Relaxed structures: TiAlMo12

Hydrostatic pressure was applied to TiAlMo12. The atoms and the lattice relaxed at each pressure.

TiAlMo12 (P2/m), at 3 GPa, relaxed in r2SCAN (VASP):
{"group": "P2/m", "cell": {"a": 6.856, "b": 4.423, "c": 7.662, "beta": 111.92}, "sites": [["Al", "1a", 0, 0, 0], ["Mo", "2m", 0.1471, 0, 0.7142], ["Mo", "2m", 0.2801, 0, 0.4244], ["Mo", "2m", 0.4379, 0, 0.1456], ["Mo", "2n", 0.1504, 0.5, 0.2184], ["Mo", "2n", 0.2746, 0.5, 0.9274], ["Mo", "2n", 0.4334, 0.5, 0.6448], ["Ti", "1f", 0, 0.5, 0.5]]}

TiAlMo12 (P2/m), at 3 GPa, relaxed in PBEsol (VASP):
{"group": "P2/m", "cell": {"a": 6.802, "b": 4.392, "c": 7.609, "beta": 111.91}, "sites": [["Al", "1a", 0, 0, 0], ["Mo", "2m", 0.1465, 0, 0.7135], ["Mo", "2m", 0.281, 0, 0.425], ["Mo", "2m", 0.4375, 0, 0.1454], ["Mo", "2n", 0.1501, 0.5, 0.2188], ["Mo", "2n", 0.2754, 0.5, 0.9274], ["Mo", "2n", 0.4326, 0.5, 0.6445], ["Ti", "1f", 0, 0.5, 0.5]]}

TiAlMo12 (P2/m), at 6 GPa, relaxed in r2SCAN (VASP):
{"group": "P2/m", "cell": {"a": 6.829, "b": 4.407, "c": 7.634, "beta": 111.92}, "sites": [["Al", "1a", 0, 0, 0], ["Mo", "2m", 0.1468, 0, 0.7141], ["Mo", "2m", 0.2802, 0, 0.4245], ["Mo", "2m", 0.4376, 0, 0.1454], ["Mo", "2n", 0.1501, 0.5, 0.2183], ["Mo", "2n", 0.2748, 0.5, 0.9274], ["Mo", "2n", 0.4331, 0.5, 0.6447], ["Ti", "1f", 0, 0.5, 0.5]]}

TiAlMo12 (P2/m), at 6 GPa, relaxed in PBEsol (VASP):
{"group": "P2/m", "cell": {"a": 6.775, "b": 4.376, "c": 7.582, "beta": 111.92}, "sites": [["Al", "1a", 0, 0, 0], ["Mo", "2m", 0.1462, 0, 0.7134], ["Mo", "2m", 0.2811, 0, 0.425], ["Mo", "2m", 0.4371, 0, 0.1452], ["Mo", "2n", 0.1499, 0.5, 0.2187], ["Mo", "2n", 0.2754, 0.5, 0.9275], ["Mo", "2n", 0.4323, 0.5, 0.6445], ["Ti", "1f", 0, 0.5, 0.5]]}

TiAlMo12 (P2/m), at 12 GPa, relaxed in r2SCAN (VASP):
{"group": "P2/m", "cell": {"a": 6.778, "b": 4.376, "c": 7.581, "beta": 111.93}, "sites": [["Al", "1a", 0, 0, 0], ["Mo", "2m", 0.1463, 0, 0.7139], ["Mo", "2m", 0.2804, 0, 0.4246], ["Mo", "2m", 0.4369, 0, 0.1452], ["Mo", "2n", 0.1497, 0.5, 0.2181], ["Mo", "2n", 0.2749, 0.5, 0.9274], ["Mo", "2n", 0.4326, 0.5, 0.6445], ["Ti", "1f", 0, 0.5, 0.5]]}

TiAlMo12 (P2/m), at 12 GPa, relaxed in PBEsol (VASP):
{"group": "P2/m", "cell": {"a": 6.726, "b": 4.347, "c": 7.53, "beta": 111.92}, "sites": [["Al", "1a", 0, 0, 0], ["Mo", "2m", 0.1457, 0, 0.7132], ["Mo", "2m", 0.2812, 0, 0.4251], ["Mo", "2m", 0.4365, 0, 0.1449], ["Mo", "2n", 0.1495, 0.5, 0.2185], ["Mo", "2n", 0.2756, 0.5, 0.9275], ["Mo", "2n", 0.4318, 0.5, 0.6444], ["Ti", "1f", 0, 0.5, 0.5]]}
